Relaxed point defects in RbYTe2 (R-3m)

Each is one defect in a periodic cell, named by the atoms that it adds and removes. Nearby atoms may have rearranged, and its site needn't be the most stable one. Unless it was free, the lattice is the bulk crystal's, which may come from another functional.

One Te vacancy (Rb12Te23Y12, charge +2), relaxed in r2SCAN+rVV10:
47
Lattice="-8.9777 2.5916 -8.4343 -2.2444 -9.0708 -8.4343 -11.2222 1.2958 8.4343" pbc="T T T"
Rb -11.217 -6.475 -16.86
Y -11.21 -3.593 -12.829
Te -13.411 -2.619 -10.955
Te -6.787 -6.512 -10.945
Te -9.034 -2.619 -10.945
Rb -17.971 -5.158 -8.437
Rb -8.929 -5.151 -8.37
Rb -4.501 -5.212 -8.427
Rb -13.527 -5.144 -8.378
Rb -11.191 -1.257 -8.41
Rb -6.768 -1.288 -8.429
Te -13.608 -0.076 -6.004
Te -8.965 -7.783 -5.93
Te -15.746 -3.894 -5.903
Te -11.228 -3.868 -5.926
Te -6.704 -3.871 -5.901
Te -4.41 -7.816 -5.8
Te -20.266 -3.922 -5.82
Te -8.976 0.092 -5.801
Y -11.497 1.14 -4.398
Y -6.477 1.163 -4.392
Y -15.655 -6.473 -4.194
Y -11.206 -6.468 -4.234
Y -6.735 -6.472 -4.222
Y -17.968 -2.597 -4.189
Y -13.507 -2.637 -4.199
Y -8.973 -2.592 -4.223
Y -4.483 -2.586 -4.167
Y -15.772 1.292 -4.198
Te -13.449 -5.185 -2.498
Te -8.976 -5.179 -2.531
Te -15.732 -1.302 -2.502
Te -11.21 -1.255 -2.538
Te -2.228 -1.283 -2.505
Te -6.729 -1.231 -2.519
Te -17.953 2.609 -2.498
Te -13.426 2.583 -2.537
Rb -6.792 -3.92 -0.051
Rb -13.431 0.025 -0.093
Rb -11.211 -3.911 -0.004
Rb -4.441 0.01 0.025
Rb -8.973 -0.069 0.055
Te -13.461 -2.449 2.434
Te -15.587 1.238 2.438
Te -8.999 -2.613 2.532
Te -11.21 1.304 2.501
Y -11.194 -1.25 4.24

One Y vacancy (Rb12Te24Y11, charge -3), relaxed in r2SCAN+rVV10:
47
Lattice="-8.9777 2.5916 -8.4343 -2.2444 -9.0708 -8.4343 -11.2222 1.2958 8.4343" pbc="T T T"
Y -11.222 -3.89 -12.655
Te -6.757 -6.485 -10.962
Te -13.439 -2.605 -10.957
Te -8.988 -2.622 -10.959
Te -11.228 -6.487 -10.941
Rb -17.988 -5.173 -8.514
Rb -13.43 -5.202 -8.365
Rb -9.02 -5.213 -8.375
Rb -4.537 -5.179 -8.446
Rb -15.636 -1.263 -8.424
Rb -11.202 -1.251 -8.433
Rb -6.748 -1.348 -8.444
Te -8.873 -7.822 -5.966
Te -15.734 -3.887 -5.951
Te -11.206 -3.779 -5.968
Te -4.463 -7.78 -5.914
Te -20.194 -3.888 -5.937
Te -6.722 -3.886 -5.918
Te -13.467 -0.004 -5.877
Te -8.966 0.023 -5.914
Y -15.615 -6.479 -4.234
Y -6.827 -6.489 -4.21
Y -13.414 -2.684 -4.22
Y -9.029 -2.673 -4.209
Y -17.951 -2.596 -4.212
Y -4.487 -2.596 -4.221
Y -11.226 1.29 -4.228
Y -6.732 1.292 -4.221
Y -15.76 1.381 -4.219
Te -15.71 -1.3 -2.564
Te -13.567 -5.146 -2.478
Te -8.859 -5.119 -2.458
Te -11.212 -1.275 -2.49
Te -6.725 -1.269 -2.522
Te -2.251 -1.306 -2.525
Te -17.969 2.477 -2.475
Te -13.439 2.585 -2.49
Rb -13.423 -7.753 -0.07
Rb -11.225 -3.928 -0.079
Rb -13.535 -0.045 -0.018
Rb -4.437 -0.013 0.002
Rb -8.97 0.032 0.07
Te -11.336 1.223 2.449
Te -13.473 -2.626 2.514
Te -8.984 -2.621 2.485
Te -15.738 1.302 2.515
Y -11.167 -1.225 4.202

One Y vacancy (Rb12Te24Y11, charge -2, atomic moments summing to 0.6 μB), relaxed in r2SCAN+rVV10:
47
Lattice="-8.9777 2.5916 -8.4343 -2.2444 -9.0708 -8.4343 -11.2222 1.2958 8.4343" pbc="T T T"
Y -11.221 -3.89 -12.655
Te -6.737 -6.486 -10.963
Te -8.98 -2.611 -10.96
Te -11.211 -6.477 -10.938
Te -13.429 -2.599 -10.948
Rb -17.99 -5.174 -8.506
Rb -13.428 -5.201 -8.371
Rb -9.003 -5.203 -8.377
Rb -4.52 -5.186 -8.442
Rb -15.637 -1.264 -8.42
Rb -11.204 -1.266 -8.434
Rb -6.749 -1.334 -8.444
Te -15.732 -3.887 -5.953
Te -8.897 -7.804 -5.918
Te -4.482 -7.776 -5.911
Te -20.209 -3.9 -5.939
Te -6.722 -3.886 -5.919
Te -11.199 -3.806 -5.936
Te -13.457 0.013 -5.888
Te -8.971 0.012 -5.914
Y -15.644 -6.498 -4.262
Y -6.798 -6.469 -4.18
Y -13.419 -2.659 -4.234
Y -9.006 -2.651 -4.196
Y -17.952 -2.597 -4.228
Y -4.487 -2.596 -4.222
Y -11.224 1.293 -4.214
Y -6.73 1.29 -4.221
Y -15.754 1.355 -4.205
Te -15.719 -1.318 -2.553
Te -13.545 -5.164 -2.524
Te -8.862 -5.114 -2.458
Te -11.216 -1.272 -2.49
Te -6.721 -1.27 -2.515
Te -2.252 -1.306 -2.525
Te -17.977 2.503 -2.508
Te -13.441 2.584 -2.487
Rb -13.438 -7.763 -0.065
Rb -11.224 -3.927 -0.071
Rb -13.536 -0.041 -0.023
Rb -4.455 -0.007 -0.001
Rb -8.972 0.03 0.062
Te -13.476 -2.627 2.504
Te -8.978 -2.623 2.483
Te -11.335 1.219 2.45
Te -15.746 1.295 2.504
Y -11.191 -1.246 4.186

One interstitial Te atom (Rb12Te25Y12, charge -2), relaxed in r2SCAN+rVV10:
49
Lattice="-8.9777 2.5916 -8.4343 -2.2444 -9.0708 -8.4343 -11.2222 1.2958 8.4343" pbc="T T T"
Rb -11.197 -6.464 -16.816
Y -11.254 -4.022 -12.419
Te -6.718 -6.497 -10.91
Te -8.985 -2.572 -10.912
Te -13.468 -2.518 -10.904
Te -11.396 -6.581 -10.722
Rb -4.518 -5.216 -8.456
Rb -6.778 -1.305 -8.459
Rb -17.986 -5.16 -8.401
Rb -9.003 -5.201 -8.412
Rb -13.551 -5.099 -8.384
Rb -15.649 -1.262 -8.357
Rb -11.215 -1.291 -8.396
Te -6.694 -3.863 -5.966
Te -4.487 -7.844 -5.868
Te -8.888 -7.734 -5.87
Te -15.751 -3.909 -5.907
Te -11.144 -3.831 -5.873
Te -13.493 -0.016 -5.871
Te -9.037 0.036 -5.869
Te -20.282 -3.933 -5.814
Y -15.679 -6.609 -4.351
Y -4.32 -2.493 -4.426
Y -6.66 -6.402 -4.223
Y -18.072 -2.659 -4.209
Y -13.463 -2.653 -4.238
Y -8.875 -2.566 -4.224
Y -15.762 1.33 -4.238
Y -11.24 1.285 -4.196
Y -11.047 -6.375 -3.985
Y -6.864 1.337 -3.986
Te -15.824 -1.362 -2.629
Te -11.147 -1.39 -2.565
Te -13.51 2.703 -2.565
Te -13.48 -5.175 -2.48
Te -6.669 -1.332 -2.474
Te -17.951 2.581 -2.478
Te -8.801 -5.082 -2.403
Te -2.218 -1.28 -2.365
Rb -13.529 -0.035 -0.724
Rb -11.219 -3.922 0.034
Rb -8.941 -0.121 0.048
Rb -4.481 0.004 0.039
Te -13.38 0.048 2.373
Te -9.014 -2.62 2.528
Te -13.524 -3.154 2.567
Te -16.227 1.527 2.563
Te -10.639 1.627 2.56
Y -11.316 -1.201 4.083

One interstitial Te atom (Rb12Te25Y12, charge -1, atomic moments summing to 0.7 μB), relaxed in r2SCAN+rVV10:
49
Lattice="-8.9777 2.5916 -8.4343 -2.2444 -9.0708 -8.4343 -11.2222 1.2958 8.4343" pbc="T T T"
Rb -11.218 -6.475 -16.816
Y -11.276 -3.993 -12.499
Te -6.754 -6.502 -10.931
Te -9.009 -2.603 -10.933
Te -13.466 -2.515 -10.918
Te -11.348 -6.552 -10.791
Rb -4.562 -5.228 -8.456
Rb -6.81 -1.338 -8.46
Rb -17.973 -5.185 -8.392
Rb -9.007 -5.201 -8.401
Rb -13.547 -5.09 -8.44
Rb -15.652 -1.264 -8.352
Rb -11.225 -1.322 -8.381
Te -4.506 -7.83 -5.884
Te -8.918 -7.732 -5.855
Te -20.288 -3.938 -5.866
Te -15.743 -3.923 -5.914
Te -11.157 -3.854 -5.856
Te -6.699 -3.868 -5.928
Te -13.492 -0.018 -5.878
Te -9.036 0.016 -5.882
Y -4.34 -2.509 -4.338
Y -15.683 -6.532 -4.248
Y -6.674 -6.424 -4.213
Y -18.079 -2.665 -4.247
Y -13.472 -2.646 -4.238
Y -8.899 -2.568 -4.214
Y -15.759 1.32 -4.238
Y -11.248 1.283 -4.199
Y -6.85 1.304 -4.063
Y -11.032 -6.367 -3.939
Te -15.859 -1.38 -2.656
Te -11.181 -1.368 -2.551
Te -13.479 -5.167 -2.45
Te -6.662 -1.333 -2.486
Te -17.946 2.575 -2.453
Te -13.507 2.663 -2.544
Te -8.808 -5.087 -2.381
Te -2.231 -1.286 -2.353
Rb -13.643 -0.104 -0.669
Rb -11.232 -3.905 0.043
Rb -8.936 -0.118 -0.006
Rb -4.514 0.013 0.051
Te -13.09 0.22 2.4
Te -13.563 -3.008 2.531
Te -9.024 -2.603 2.523
Te -16.123 1.414 2.531
Te -10.573 1.67 2.501
Y -11.257 -1.245 4.186

One interstitial Rb atom (Rb13Te24Y12, charge +1), relaxed in r2SCAN+rVV10:
49
Lattice="-8.9777 2.5916 -8.4343 -2.2444 -9.0708 -8.4343 -11.2222 1.2958 8.4343" pbc="T T T"
Y -11.242 -3.934 -12.644
Te -6.767 -6.491 -10.998
Te -9.002 -2.617 -10.997
Te -11.255 -6.499 -10.922
Te -13.471 -2.602 -10.949
Rb -4.502 -5.724 -8.534
Rb -8.973 -5.178 -8.469
Rb -7.205 -1.035 -8.534
Rb -17.965 -5.169 -8.441
Rb -13.446 -5.134 -8.432
Rb -15.718 -1.3 -8.429
Rb -11.273 -1.303 -8.444
Te -8.952 -7.747 -5.957
Te -15.713 -3.909 -5.954
Te -11.187 -3.88 -5.954
Te -4.509 -7.842 -5.869
Te -20.242 -3.915 -5.945
Te -6.755 -3.899 -5.902
Te -13.466 -0.002 -5.942
Te -9.048 0.02 -5.872
Y -17.992 -2.613 -4.289
Y -13.447 -2.608 -4.281
Y -15.713 1.321 -4.284
Y -15.682 -6.458 -4.226
Y -6.741 -6.482 -4.214
Y -11.151 -6.439 -4.23
Y -8.986 -2.594 -4.215
Y -11.269 1.271 -4.179
Y -6.784 1.299 -4.21
Y -4.474 -2.582 -4.106
Te -15.726 -1.303 -2.705
Te -13.417 -5.178 -2.553
Te -17.922 2.63 -2.556
Te -8.952 -5.167 -2.505
Te -11.217 -1.342 -2.526
Te -6.746 -1.296 -2.513
Te -2.21 -1.274 -2.5
Te -13.506 2.623 -2.526
Rb -12.972 0.287 -0.069
Rb -13.452 -7.766 -0.004
Rb -11.216 -3.903 -0.008
Rb -8.925 -0.007 0.003
Rb -4.519 -0.043 -0.01
Rb -15.686 -1.284 0.538
Te -13.428 -2.622 2.55
Te -8.997 -2.582 2.48
Te -15.718 1.343 2.548
Te -11.147 1.339 2.566
Y -11.189 -1.282 4.21

One interstitial Y atom (Rb12Te24Y13, charge +3), relaxed in r2SCAN+rVV10:
49
Lattice="-8.9777 2.5916 -8.4343 -2.2444 -9.0708 -8.4343 -11.2222 1.2958 8.4343" pbc="T T T"
Y -11.278 -4 -12.666
Te -6.795 -6.6 -11.045
Te -13.475 -2.62 -10.983
Te -9.111 -2.587 -11.043
Te -11.272 -6.508 -10.92
Rb -4.535 -5.818 -8.619
Rb -7.304 -1.016 -8.619
Rb -8.989 -5.19 -8.486
Rb -22.407 -5.163 -8.408
Rb -17.926 -5.109 -8.436
Rb -13.464 -5.097 -8.394
Rb -15.727 -1.306 -8.411
Rb -11.346 -1.273 -8.414
Te -6.645 -3.835 -6.054
Te -4.516 -7.872 -5.9
Te -8.933 -7.783 -5.943
Te -20.21 -3.895 -5.922
Te -11.206 -3.846 -5.944
Te -9.073 0.023 -5.9
Te -15.722 -3.84 -5.823
Te -13.55 -0.047 -5.806
Y -11.116 -6.418 -4.257
Y -6.725 -6.523 -4.244
Y -15.608 -6.437 -4.216
Y -18.037 -2.639 -4.162
Y -13.418 -2.623 -4.159
Y -9.013 -2.563 -4.243
Y -11.282 1.26 -4.178
Y -6.859 1.303 -4.232
Y -15.715 1.352 -4.159
Y -4.455 -2.571 -3.952
Te -8.892 -5.135 -2.577
Te -13.371 -5.214 -2.53
Te -11.163 -1.346 -2.509
Te -6.764 -1.289 -2.549
Te -2.183 -1.258 -2.505
Te -17.937 2.692 -2.531
Te -13.48 2.668 -2.51
Te -15.722 -1.303 -2.132
Rb -12.911 0.321 -0.137
Rb -11.142 -3.901 -0.004
Rb -4.53 -0.121 0.021
Rb -8.902 -0.042 0.041
Y -15.692 -1.285 0.921
Te -13.526 -2.551 2.406
Te -15.707 1.226 2.404
Te -8.945 -2.623 2.611
Te -11.135 1.346 2.553
Y -11.136 -1.228 4.221

One interstitial Y atom (Rb12Te24Y13, charge +2, atomic moments summing to 0.7 μB), relaxed in r2SCAN+rVV10:
49
Lattice="-8.9777 2.5916 -8.4343 -2.2444 -9.0708 -8.4343 -11.2222 1.2958 8.4343" pbc="T T T"
Y -11.285 -3.972 -12.662
Te -6.794 -6.581 -11.026
Te -13.474 -2.621 -10.971
Te -9.096 -2.596 -11.026
Te -11.266 -6.505 -10.926
Rb -4.53 -5.787 -8.609
Rb -7.277 -1.023 -8.612
Rb -8.997 -5.196 -8.474
Rb -22.41 -5.164 -8.412
Rb -17.933 -5.107 -8.436
Rb -13.463 -5.097 -8.395
Rb -15.715 -1.299 -8.419
Rb -11.351 -1.27 -8.428
Te -6.716 -3.874 -6.062
Te -4.514 -7.868 -5.908
Te -8.933 -7.796 -5.931
Te -20.212 -3.895 -5.907
Te -11.217 -3.839 -5.931
Te -9.069 0.027 -5.906
Te -15.717 -3.845 -5.825
Te -13.542 -0.044 -5.803
Y -11.122 -6.421 -4.26
Y -15.632 -6.464 -4.214
Y -6.712 -6.493 -4.246
Y -18.019 -2.63 -4.156
Y -8.975 -2.567 -4.249
Y -11.276 1.265 -4.177
Y -6.839 1.283 -4.224
Y -13.431 -2.619 -4.146
Y -4.467 -2.591 -4.096
Y -15.72 1.338 -4.145
Te -8.905 -5.14 -2.571
Te -13.38 -5.22 -2.532
Te -11.156 -1.343 -2.513
Te -6.759 -1.29 -2.539
Te -2.193 -1.263 -2.5
Te -17.946 2.688 -2.535
Te -13.477 2.673 -2.513
Te -15.717 -1.303 -2.133
Rb -12.937 0.305 -0.14
Rb -11.144 -3.902 0
Rb -4.532 -0.127 0.005
Rb -8.899 -0.042 0.038
Y -15.691 -1.275 1.007
Te -13.449 -2.581 2.397
Te -15.697 1.307 2.393
Te -11.143 1.342 2.546
Te -8.943 -2.621 2.612
Y -11.178 -1.239 4.216

Te in place of one Rb atom (Rb11Te25Y12, charge +1), relaxed in r2SCAN+rVV10:
48
Lattice="-8.9777 2.5916 -8.4343 -2.2444 -9.0708 -8.4343 -11.2222 1.2958 8.4343" pbc="T T T"
Y -11.168 -3.886 -12.62
Te -11.213 -6.474 -10.897
Te -6.709 -6.502 -10.941
Te -13.423 -2.556 -10.944
Te -8.926 -2.591 -10.927
Rb -15.666 -1.35 -8.453
Rb -18.044 -5.19 -8.407
Rb -13.467 -5.182 -8.414
Rb -9.009 -5.177 -8.422
Rb -4.48 -5.138 -8.381
Rb -11.141 -1.335 -8.36
Rb -6.786 -1.172 -8.403
Te -8.86 -7.831 -5.974
Te -4.406 -7.807 -5.879
Te -20.226 -3.911 -5.899
Te -15.699 -3.906 -5.899
Te -6.8 -3.893 -5.935
Te -13.433 0.018 -5.936
Te -8.991 0.002 -5.863
Te -11.299 -3.931 -5.814
Y -11.047 -6.61 -4.3
Y -15.749 -6.471 -4.25
Y -4.661 -2.636 -4.276
Y -13.528 -2.453 -4.251
Y -6.682 -6.501 -4.198
Y -17.977 -2.639 -4.211
Y -9.027 -2.584 -4.17
Y -15.661 1.28 -4.195
Y -11.185 1.291 -4.165
Y -6.765 1.304 -4.2
Te -13.299 -5.315 -2.529
Te -8.943 -5.216 -2.521
Te -2.046 -1.368 -2.516
Te -15.724 -1.3 -2.485
Te -11.28 -1.343 -2.461
Te -6.739 -1.309 -2.484
Te -17.901 2.576 -2.546
Te -13.448 2.603 -2.491
Te -14.415 -7.209 -0.764
Rb -13.475 0.021 0.04
Rb -8.985 -0.021 0.011
Rb -4.443 -0.023 -0.027
Rb -11.223 -3.941 0.082
Te -8.869 -2.657 2.47
Te -11.197 1.284 2.545
Te -13.465 -2.51 2.628
Te -15.717 1.282 2.553
Y -11.013 -1.367 4.144

Te in place of one Rb atom (Rb11Te25Y12, charge +3), relaxed in r2SCAN+rVV10:
48
Lattice="-8.9777 2.5916 -8.4343 -2.2444 -9.0708 -8.4343 -11.2222 1.2958 8.4343" pbc="T T T"
Y -11.208 -3.891 -12.733
Te -11.22 -6.476 -11.036
Te -6.799 -6.431 -11.022
Te -13.487 -2.662 -11.04
Te -8.966 -2.671 -11.018
Rb -11.266 -1.439 -8.466
Rb -17.809 -5.216 -8.406
Rb -13.446 -5.225 -8.436
Rb -9.059 -5.222 -8.44
Rb -4.527 -5.119 -8.435
Rb -15.71 -1.302 -8.437
Rb -6.702 -1.349 -8.433
Te -4.287 -7.906 -6.246
Te -20.381 -4.003 -6.243
Te -8.993 0.206 -6.216
Te -6.789 -3.919 -5.952
Te -9.035 -7.803 -5.857
Te -13.466 0.008 -5.947
Te -15.642 -3.907 -5.824
Te -11.289 -3.929 -5.846
Y -4.608 -2.665 -4.256
Y -11.178 1.315 -4.29
Y -6.736 1.296 -4.295
Y -6.839 -6.452 -4.21
Y -9.013 -2.675 -4.222
Y -17.846 -2.527 -4.188
Y -13.441 -2.478 -4.23
Y -15.62 1.278 -4.223
Y -15.717 -6.494 -4.138
Y -11.256 -6.507 -4.148
Te -11.173 -1.259 -2.58
Te -6.798 -1.289 -2.6
Te -13.403 2.621 -2.593
Te -8.983 -5.179 -2.493
Te -15.662 -1.264 -2.487
Te -13.453 -5.432 -2.183
Te -2.052 -1.19 -2.187
Te -18.137 2.709 -2.216
Te -13.475 -7.763 -0.014
Rb -11.178 -3.749 0.036
Rb -13.396 0.043 -0.001
Rb -9 0.039 0
Rb -4.631 0.035 -0.034
Te -13.48 -2.514 2.579
Te -8.954 -2.529 2.593
Te -15.65 1.243 2.586
Te -11.224 1.294 2.603
Y -11.227 -1.298 4.289

Te in place of one Rb atom (Rb11Te25Y12, charge -1), relaxed in r2SCAN+rVV10:
48
Lattice="-8.9777 2.5916 -8.4343 -2.2444 -9.0708 -8.4343 -11.2222 1.2958 8.4343" pbc="T T T"
Y -11.317 -3.91 -12.6
Te -6.748 -6.508 -10.965
Te -9.001 -2.617 -10.96
Te -11.268 -6.517 -10.877
Te -13.501 -2.577 -10.905
Rb -6.835 -1.169 -8.452
Rb -18.174 -5.161 -8.444
Rb -13.526 -5.192 -8.435
Rb -8.962 -5.189 -8.446
Rb -15.742 -1.367 -8.411
Rb -11.168 -1.188 -8.442
Te -8.941 -7.823 -5.979
Te -11.243 -3.894 -5.97
Te -6.715 -3.905 -5.961
Te -15.763 -3.928 -5.923
Te -13.481 -0.035 -5.939
Te -9.01 0.028 -5.875
Te -4.547 -7.813 -5.82
Te -20.281 -3.991 -5.747
Y -15.759 -6.551 -4.271
Y -11.211 -6.538 -4.289
Y -8.991 -2.604 -4.266
Y -6.762 -6.491 -4.21
Y -17.935 -2.589 -4.182
Y -13.484 -2.626 -4.239
Y -4.481 -2.612 -4.23
Y -15.714 1.266 -4.223
Y -11.262 1.292 -4.197
Y -6.792 1.165 -4.126
Te -13.483 -5.286 -2.665
Te -9.013 -5.18 -2.566
Te -2.237 -1.307 -2.557
Te -17.971 2.547 -2.641
Te -15.72 -1.353 -2.484
Te -6.741 -1.391 -2.459
Te -11.261 -1.306 -2.55
Te -13.532 2.577 -2.479
Rb -15.547 -4.137 -0.005
Rb -11.117 -3.659 -0.03
Rb -13.535 -0.032 0.009
Rb -8.983 -0.049 -0.006
Rb -4.351 -0.033 -0.006
Te -12.594 -6.62 0.144
Te -11.253 1.251 2.439
Te -13.486 -2.646 2.52
Te -8.966 -2.644 2.524
Te -15.785 1.266 2.5
Y -11.244 -1.31 4.196

Te in place of one Rb atom (Rb11Te25Y12, charge -3), loosely relaxed in r2SCAN+rVV10:
48
Lattice="-8.9777 2.5916 -8.4343 -2.2444 -9.0708 -8.4343 -11.2222 1.2958 8.4343" pbc="T T T"
Y -11.225 -3.885 -12.583
Te -8.968 -2.532 -10.96
Te -6.659 -6.483 -10.909
Te -13.452 -2.508 -10.904
Te -11.22 -6.435 -10.796
Rb -4.372 -5.389 -8.413
Rb -18.253 -5.179 -8.435
Rb -13.495 -5.074 -8.421
Rb -8.912 -5.127 -8.436
Rb -15.666 -1.279 -8.414
Rb -11.147 -1.169 -8.419
Rb -6.963 -1.012 -8.418
Te -9.404 1.767 -8.402
Te -8.866 -7.772 -6.003
Te -15.76 -3.853 -5.962
Te -11.185 -3.825 -5.916
Te -6.73 -3.846 -5.946
Te -13.412 -0.033 -5.869
Te -20.261 -3.937 -5.79
Te -4.487 -7.754 -5.703
Te -8.943 0.032 -5.584
Y -15.728 -6.496 -4.35
Y -11.184 -6.476 -4.313
Y -4.456 -2.549 -4.265
Y -15.687 1.29 -4.27
Y -6.711 -6.436 -4.172
Y -18 -2.616 -4.202
Y -13.485 -2.639 -4.167
Y -8.932 -2.563 -4.126
Y -11.211 1.289 -4.076
Y -6.729 1.273 -4.059
Te -2.205 -1.235 -2.801
Te -17.902 2.62 -2.728
Te -13.458 -5.28 -2.623
Te -8.967 -5.194 -2.469
Te -15.757 -1.302 -2.479
Te -11.263 -1.369 -2.399
Te -6.598 -1.319 -2.394
Te -13.526 2.611 -2.436
Rb -11.329 -4.116 0.015
Rb -4.045 -0.062 0.005
Rb -13.544 -0.006 0.025
Rb -8.91 -0.042 -0.007
Te -11.19 1.328 2.371
Te -13.464 -2.645 2.476
Te -8.979 -2.643 2.459
Te -15.817 1.338 2.463
Y -11.219 -1.259 4.127

Te in place of one Rb atom (Rb11Te25Y12, charge +2, atomic moments summing to 0.6 μB), loosely relaxed in r2SCAN+rVV10:
48
Lattice="-8.9777 2.5916 -8.4343 -2.2444 -9.0708 -8.4343 -11.2222 1.2958 8.4343" pbc="T T T"
Y -11.124 -3.908 -12.704
Te -13.488 -2.696 -11.073
Te -11.236 -6.49 -11.01
Te -6.749 -6.446 -10.961
Te -8.968 -2.601 -10.961
Rb -9.064 -5.2 -8.48
Te -2.345 -9.016 -8.437
Rb -17.896 -5.258 -8.412
Rb -13.466 -5.208 -8.448
Rb -15.706 -1.32 -8.434
Rb -11.254 -1.316 -8.444
Te -4.118 -8.044 -6.334
Te -20.214 -3.993 -6.024
Te -6.833 -3.97 -5.991
Te -9.011 -7.767 -5.912
Te -15.701 -3.872 -5.914
Te -11.264 -3.868 -5.923
Te -13.483 0.021 -5.941
Te -8.938 -0.041 -5.932
Y -4.701 -2.748 -4.328
Y -11.267 -6.453 -4.244
Y -15.683 -6.386 -4.188
Y -17.939 -2.57 -4.221
Y -9.04 -2.61 -4.212
Y -13.488 -2.526 -4.231
Y -11.181 1.201 -4.246
Y -15.708 1.297 -4.213
Y -6.708 1.256 -4.197
Y -6.96 -6.417 -4.129
Te -13.401 2.622 -2.621
Te -9.056 -5.165 -2.456
Te -13.433 -5.143 -2.496
Te -6.733 -1.356 -2.524
Te -15.724 -1.267 -2.503
Te -11.225 -1.312 -2.506
Te -17.973 2.695 -2.424
Te -1.875 -1.002 -2.08
Rb -15.681 -3.871 -0.015
Rb -13.467 0.023 -0.015
Rb -9.001 0.003 -0.005
Rb -4.602 0.025 -0.016
Rb -17.959 0.06 -0.001
Rb -11.286 -3.889 0.07
Te -8.986 -2.564 2.534
Te -13.467 -2.507 2.629
Te -15.633 1.217 2.644
Te -11.252 1.291 2.553
Y -11.147 -1.264 4.279

Te in place of one Rb atom (Rb11Te25Y12, charge -2, atomic moments summing to 0.6 μB), relaxed in r2SCAN+rVV10:
48
Lattice="-8.9777 2.5916 -8.4343 -2.2444 -9.0708 -8.4343 -11.2222 1.2958 8.4343" pbc="T T T"
Y -11.217 -3.873 -12.569
Te -6.671 -6.496 -10.922
Te -13.443 -2.509 -10.895
Te -8.958 -2.522 -10.939
Te -11.228 -6.453 -10.813
Rb -4.37 -5.412 -8.42
Rb -18.282 -5.202 -8.422
Rb -8.929 -5.151 -8.434
Rb -13.485 -5.091 -8.418
Rb -15.667 -1.292 -8.415
Rb -11.1 -1.097 -8.419
Rb -6.952 -0.984 -8.431
Te -9.33 1.925 -8.411
Te -8.853 -7.779 -5.991
Te -15.754 -3.854 -5.966
Te -6.753 -3.872 -5.931
Te -11.186 -3.82 -5.938
Te -13.417 -0.017 -5.883
Te -20.243 -3.911 -5.775
Te -4.476 -7.774 -5.687
Te -8.989 -0.015 -5.618
Y -15.707 -6.468 -4.324
Y -11.177 -6.479 -4.329
Y -4.492 -2.587 -4.28
Y -15.689 1.29 -4.258
Y -6.711 -6.452 -4.163
Y -17.979 -2.605 -4.19
Y -13.481 -2.616 -4.195
Y -8.957 -2.615 -4.108
Y -11.242 1.288 -4.066
Y -6.733 1.303 -4.096
Te -2.228 -1.284 -2.785
Te -13.439 -5.25 -2.651
Te -17.921 2.621 -2.731
Te -8.988 -5.22 -2.465
Te -15.743 -1.296 -2.487
Te -11.262 -1.371 -2.393
Te -6.64 -1.312 -2.428
Te -13.533 2.613 -2.43
Rb -11.339 -4.13 0.014
Rb -4.052 -0.057 0.023
Rb -13.542 -0.001 0.011
Rb -8.913 -0.036 0.016
Te -11.2 1.322 2.39
Te -8.958 -2.657 2.458
Te -13.47 -2.636 2.475
Te -15.788 1.328 2.491
Y -11.191 -1.284 4.115

Te in place of one Y atom (Rb12Te25Y11, charge -1), relaxed in r2SCAN+rVV10:
48
Lattice="-8.9777 2.5916 -8.4343 -2.2444 -9.0708 -8.4343 -11.2222 1.2958 8.4343" pbc="T T T"
Y -11.198 -3.887 -12.656
Te -13.472 -2.606 -10.978
Te -11.236 -6.472 -10.947
Te -6.855 -6.457 -10.919
Te -8.964 -2.576 -10.938
Rb -17.938 -5.202 -8.465
Rb -13.481 -5.166 -8.414
Rb -11.203 -1.364 -8.442
Rb -9.054 -5.216 -8.337
Rb -4.74 -5.061 -8.313
Te -8.524 -8.002 -6.194
Te -4.359 -7.802 -5.948
Te -20.183 -3.898 -5.93
Te -15.738 -3.869 -5.9
Te -6.786 -3.833 -5.872
Te -13.396 -0.128 -5.922
Te -8.985 -0.018 -5.931
Te -11.286 -3.906 -5.815
Y -15.624 1.324 -4.366
Y -6.692 -6.562 -4.332
Te -11.227 -6.476 -4.241
Y -17.968 -2.577 -4.209
Y -9.013 -2.594 -4.171
Y -4.483 -2.591 -4.221
Y -11.21 1.275 -4.229
Y -6.751 1.295 -4.217
Y -15.751 -6.401 -4.105
Y -13.55 -2.619 -4.068
Te -8.972 -5.268 -2.608
Te -2.183 -1.352 -2.564
Te -17.892 2.615 -2.636
Te -11.21 -1.27 -2.456
Te -6.73 -1.302 -2.507
Te -15.781 -1.175 -2.517
Te -13.432 2.571 -2.533
Te -13.909 -4.965 -2.245
Rb -13.385 -7.748 -0.1
Rb -11.265 -3.955 -0.078
Rb -4.231 -0.129 -0.127
Rb -6.749 -3.899 -0.026
Rb -13.45 0.005 0.019
Rb -17.969 0.073 -0.001
Rb -8.929 0.065 0.075
Te -13.463 -2.591 2.498
Te -8.984 -2.62 2.454
Te -15.704 1.309 2.533
Te -11.232 1.377 2.592
Y -11.182 -1.298 4.168
